Relaxed structures from a DFT study of these cases:
- the reaction Zn* + 2 HCl(g) + TMEDA(g) → Zn vacancy holding 2 H + ZnCl2(TMEDA)(g) (TMEDA = tetramethylethylenediamine) at a top Zn atom (originally bonded to 3 O) on bare wurtzite ZnO(10-10)
- a top Zn atom (originally bonded to 3 O) carrying 2 Cl (the surface has 2 H on its O atoms) on bare wurtzite ZnO(10-10)
- the etch reaction ZnO(s) + 2 HCl(g) + TMEDA(g) → ZnCl2(TMEDA)(g) + H2O(g) (TMEDA = tetramethylethylenediamine) of bulk ZnO (P63mc)
- a top Zn atom (originally bonded to 3 O) carrying 2 Cl and 1 TMEDA (the surface has 2 H on its O atoms; TMEDA = tetramethylethylenediamine) on bare wurtzite ZnO(10-10)
- the reaction ZnCl2* + TMEDA(g) → ZnCl2(TMEDA)* (TMEDA = tetramethylethylenediamine) at a top Zn atom (originally bonded to 3 O) on bare wurtzite ZnO(10-10)
- the reaction ZnCl2(TMEDA)* + 2 H* (on O) → Zn vacancy holding 2 H + ZnCl2(TMEDA)(g) (TMEDA = tetramethylethylenediamine) at a top Zn atom (originally bonded to 3 O) on bare wurtzite ZnO(10-10)

They can include metastable forms and reference structures, such as a clean host or a free molecule. Learned potentials proposed many of the starting structures, and made any amorphous part.

A slab (C6Cl2H18N2O64Zn64), relaxed in r2SCAN+rVV10 with the first 64 atoms held:
156
Lattice="12.232 0 0 -5.4269 10.9622 0 0 0 30" pbc="T T F"
O 2.527 0.332 6
O 8.643 0.332 6
O 4.228 3.072 6
O 10.344 3.072 6
O -0.187 5.813 6
O 5.929 5.813 6
O 1.514 8.554 6
O 7.63 8.554 6
Zn 0.992 1.289 6.344
Zn 7.108 1.289 6.344
Zn 2.693 4.03 6.344
Zn 8.809 4.03 6.344
Zn -1.722 6.77 6.344
Zn 4.394 6.77 6.344
Zn -0.02 9.511 6.344
Zn 6.096 9.511 6.344
Zn 3.892 1.382 6.815
Zn 10.008 1.382 6.815
Zn -0.522 4.123 6.815
Zn 5.593 4.123 6.815
Zn 1.179 6.863 6.815
Zn 7.295 6.863 6.815
Zn -3.236 9.604 6.815
Zn 2.88 9.604 6.815
O 5.562 0.35 6.964
O 11.678 0.35 6.964
O 1.147 3.091 6.964
O 7.263 3.091 6.964
O 2.848 5.832 6.964
O 8.964 5.832 6.964
O -1.566 8.572 6.964
O 4.55 8.572 6.964
O 3.349 1.715 8.765
O 9.465 1.715 8.765
O -1.066 4.455 8.765
O 5.05 4.455 8.765
O 0.635 7.196 8.765
O 6.751 7.196 8.765
O -3.779 9.936 8.765
O 2.336 9.936 8.765
Zn 6.102 0.01 8.878
Zn 12.218 0.01 8.878
Zn 1.687 2.75 8.878
Zn 7.803 2.75 8.878
Zn 3.389 5.491 8.878
Zn 9.505 5.491 8.878
Zn -1.026 8.231 8.878
Zn 5.09 8.231 8.878
Zn 3.021 0.02 9.675
Zn 9.136 0.02 9.675
Zn 4.722 2.76 9.675
Zn 10.838 2.76 9.675
Zn 0.307 5.501 9.675
Zn 6.423 5.501 9.675
Zn 2.008 8.242 9.675
Zn 8.124 8.242 9.675
O 0.285 1.722 9.758
O 6.401 1.722 9.758
O 1.986 4.463 9.758
O 8.102 4.463 9.758
O -2.428 7.203 9.758
O 3.688 7.203 9.758
O -0.727 9.944 9.758
O 5.389 9.944 9.758
O 8.594 0.355 11.543
O 7.611 8.559 11.548
O 2.495 0.324 11.554
Zn 0.838 1.384 11.633
Zn 6.928 1.402 11.631
O 4.183 3.103 11.551
O 10.297 3.091 11.552
Zn 8.615 4.13 11.637
O -0.221 5.831 11.564
O 5.915 5.834 11.561
Zn -1.908 6.875 11.645
Zn 4.236 6.859 11.633
O 1.482 8.583 11.562
Zn -0.2 9.624 11.632
Zn 5.949 9.591 11.62
Zn 2.5 4.142 11.658
Zn 3.87 1.391 12.434
Zn 10.011 1.364 12.413
Zn -0.545 4.121 12.443
Zn 1.17 6.874 12.441
Zn 2.892 9.614 12.434
O 11.669 0.333 12.536
Zn 5.567 4.137 12.462
Zn 7.314 6.89 12.523
O 4.548 8.58 12.545
Zn -3.259 9.568 12.523
O 5.559 0.362 12.565
O 1.121 3.084 12.565
O 7.238 3.084 12.578
O 2.842 5.847 12.571
O 8.97 5.805 12.558
O -1.549 8.569 12.551
O 3.369 1.708 14.318
O 9.452 1.718 14.286
O 2.335 9.956 14.332
Zn 0.135 0.025 14.383
Zn 6.07 0.011 14.448
O 5.068 4.434 14.368
O -1.12 4.488 14.365
O 0.58 7.232 14.365
O 6.779 7.152 14.361
Zn 5.14 8.089 14.391
O -3.727 9.927 14.363
Zn 1.69 2.723 14.521
Zn 7.797 2.773 14.465
Zn 3.413 5.498 14.524
Zn 9.411 5.503 14.498
Zn -1.088 8.308 14.486
Zn -1.251 2.663 14.938
Zn 0.469 5.399 14.907
Zn 2.161 8.145 14.927
Zn 6.616 5.413 14.989
Zn -2.248 10.869 14.981
Zn 9.154 0.026 15.16
Zn 4.739 2.737 15.21
H -3.315 7.753 15.172
O 5.406 9.929 15.238
O 0.27 1.693 15.316
O 1.998 4.455 15.277
O -2.493 7.243 15.274
O 3.706 7.226 15.332
O 6.434 1.698 15.428
O 8.122 4.396 15.427
O -0.666 9.958 15.412
H 5.637 9.804 16.165
Cl 8.879 0.547 17.347
Zn 6.544 1.536 17.334
Cl 4.185 2.708 17.408
H 0.498 9.332 17.437
H -1.432 10.562 17.868
H 7.254 4.619 18.096
H 2.033 9.663 18.287
C 0.952 9.642 18.382
H 9.103 3.206 18.586
N 5.867 0.033 18.699
H 5.621 4.22 18.668
C -1.026 10.861 18.833
C 6.678 4.165 18.905
N 7.101 2.753 19.034
H 3.947 0.838 19.128
H 0.662 8.939 19.172
C 8.529 2.783 19.408
H 8.906 1.787 19.609
H -1.248 10.086 19.577
H 6.882 4.702 19.839
H 7.508 0.255 19.97
C 6.454 0.54 19.962
H 5.274 2.349 19.961
C 6.318 2.054 20.082
H 8.653 3.409 20.3
H 5.972 0.055 20.821
H 6.648 2.379 21.077

A slab (C6Cl2H18N2O64Zn64), relaxed in r2SCAN+rVV10 with the first 64 atoms held:
156
Lattice="12.232 0 0 -5.4269 10.9622 0 0 0 30" pbc="T T F"
O 2.527 0.332 6
O 8.643 0.332 6
O 4.228 3.072 6
O 10.344 3.072 6
O -0.187 5.813 6
O 5.929 5.813 6
O 1.514 8.554 6
O 7.63 8.554 6
Zn 0.992 1.289 6.344
Zn 7.108 1.289 6.344
Zn 2.693 4.03 6.344
Zn 8.809 4.03 6.344
Zn -1.722 6.77 6.344
Zn 4.394 6.77 6.344
Zn -0.02 9.511 6.344
Zn 6.096 9.511 6.344
Zn 3.892 1.382 6.815
Zn 10.008 1.382 6.815
Zn -0.522 4.123 6.815
Zn 5.593 4.123 6.815
Zn 1.179 6.863 6.815
Zn 7.295 6.863 6.815
Zn -3.236 9.604 6.815
Zn 2.88 9.604 6.815
O 5.562 0.35 6.964
O 11.678 0.35 6.964
O 1.147 3.091 6.964
O 7.263 3.091 6.964
O 2.848 5.832 6.964
O 8.964 5.832 6.964
O -1.566 8.572 6.964
O 4.55 8.572 6.964
O 3.349 1.715 8.765
O 9.465 1.715 8.765
O -1.066 4.455 8.765
O 5.05 4.455 8.765
O 0.635 7.196 8.765
O 6.751 7.196 8.765
O -3.779 9.936 8.765
O 2.336 9.936 8.765
Zn 6.102 0.01 8.878
Zn 12.218 0.01 8.878
Zn 1.687 2.75 8.878
Zn 7.803 2.75 8.878
Zn 3.389 5.491 8.878
Zn 9.505 5.491 8.878
Zn -1.026 8.231 8.878
Zn 5.09 8.231 8.878
Zn 3.021 0.02 9.675
Zn 9.136 0.02 9.675
Zn 4.722 2.76 9.675
Zn 10.838 2.76 9.675
Zn 0.307 5.501 9.675
Zn 6.423 5.501 9.675
Zn 2.008 8.242 9.675
Zn 8.124 8.242 9.675
O 0.285 1.722 9.758
O 6.401 1.722 9.758
O 1.986 4.463 9.758
O 8.102 4.463 9.758
O -2.428 7.203 9.758
O 3.688 7.203 9.758
O -0.727 9.944 9.758
O 5.389 9.944 9.758
O 8.592 0.331 11.54
O 4.147 3.074 11.535
O 10.325 3.104 11.541
O 5.914 5.892 11.533
O 2.528 0.331 11.579
Zn 0.864 1.387 11.625
Zn 6.917 1.354 11.612
Zn 8.66 4.149 11.605
O -0.241 5.815 11.576
Zn 4.217 6.882 11.642
O 7.621 8.524 11.569
O 1.485 8.607 11.579
Zn 5.957 9.559 11.613
Zn 2.49 4.148 11.656
Zn -1.926 6.866 11.658
Zn -0.207 9.646 11.656
Zn 10.058 1.342 12.33
Zn 5.557 4.163 12.336
O 7.221 3.106 12.424
Zn 1.135 6.891 12.44
O 11.702 0.31 12.504
Zn 3.878 1.406 12.508
Zn -0.547 4.113 12.501
O 2.806 5.866 12.541
Zn -3.255 9.563 12.52
Zn 2.891 9.621 12.492
O 5.566 0.373 12.629
O 1.127 3.08 12.58
O 8.964 5.785 12.609
Zn 7.297 6.868 12.59
O -1.548 8.557 12.563
O 4.555 8.588 12.579
O 9.456 1.735 14.143
Zn 7.798 2.761 14.22
O 5.023 4.452 14.169
Zn 0.136 0.033 14.361
O 3.405 1.74 14.45
O -1.154 4.453 14.435
O 6.781 7.068 14.445
O 0.567 7.227 14.377
Zn 5.165 8.074 14.422
O -3.725 9.929 14.362
O 2.357 10.006 14.42
Zn 1.68 2.736 14.53
Zn 9.355 5.446 14.543
Zn 3.389 5.503 14.479
Zn -1.107 8.296 14.51
Zn 6.098 0.091 14.558
Zn 0.44 5.395 14.931
Zn 2.139 8.165 14.938
Zn -2.245 10.854 14.993
Zn 10.922 2.617 15.052
Zn 9.19 0.108 15.16
Zn 4.831 2.81 15.157
Zn 6.437 5.372 15.173
H -3.335 7.697 15.205
O 0.276 1.687 15.303
O 1.989 4.467 15.287
O -2.509 7.193 15.305
O 3.685 7.228 15.297
O 5.398 9.937 15.251
O 6.503 1.839 15.429
O -0.654 9.958 15.4
O 8.039 4.269 15.467
H 5.675 9.841 16.17
Zn 7.37 2.916 16.967
Cl 9.498 1.383 17.093
Cl 5.207 4.352 17.091
H 0.716 10.844 17.521
H 8.483 5.9 17.57
H -2.058 4.227 17.929
H 4.519 1.535 18.024
H 2.35 10.936 18.22
H 6.889 5.738 18.335
C 6.725 0.181 18.395
C 7.952 5.555 18.459
N 6.526 1.623 18.635
N 8.201 4.112 18.64
C 9.652 3.96 18.848
C 5.091 1.802 18.913
H 9.908 2.936 19.1
H 4.862 2.832 19.163
H 8.319 6.112 19.331
H 0.954 10.565 19.263
H 4.788 1.145 19.739
H 8.317 1.625 19.695
H -2.249 4.628 19.653
C 7.331 2.083 19.782
C 7.456 3.6 19.809
H 6.465 4.057 19.786
H 6.888 1.734 20.726
H 7.945 3.917 20.74

A molecule (C6Cl2H16N2Zn), relaxed in r2SCAN+rVV10:
27
C6Cl2H16N2Zn
Zn 0.021 -1.163 -1.147
Cl 1.008 -0.557 -2.987
Cl -0.942 -3.015 -0.538
N -1.283 0.446 -0.555
C -2.681 0.001 -0.46
C -1.191 1.576 -1.492
C -0.77 0.816 0.778
C 0.749 0.808 0.807
N 1.285 -0.527 0.477
C 2.691 -0.423 0.059
C 1.179 -1.442 1.623
H -3.034 -0.274 -1.453
H -2.738 -0.88 0.176
H -3.318 0.8 -0.061
H -1.816 2.41 -1.149
H -0.159 1.905 -1.594
H -1.521 1.25 -2.476
H -1.144 1.805 1.076
H -1.162 0.09 1.492
H 1.141 1.509 0.069
H 1.106 1.135 1.793
H 3.062 -1.417 -0.186
H 3.306 0.002 0.862
H 2.759 0.194 -0.834
H 0.142 -1.55 1.931
H 1.781 -1.073 2.464
H 1.529 -2.427 1.324
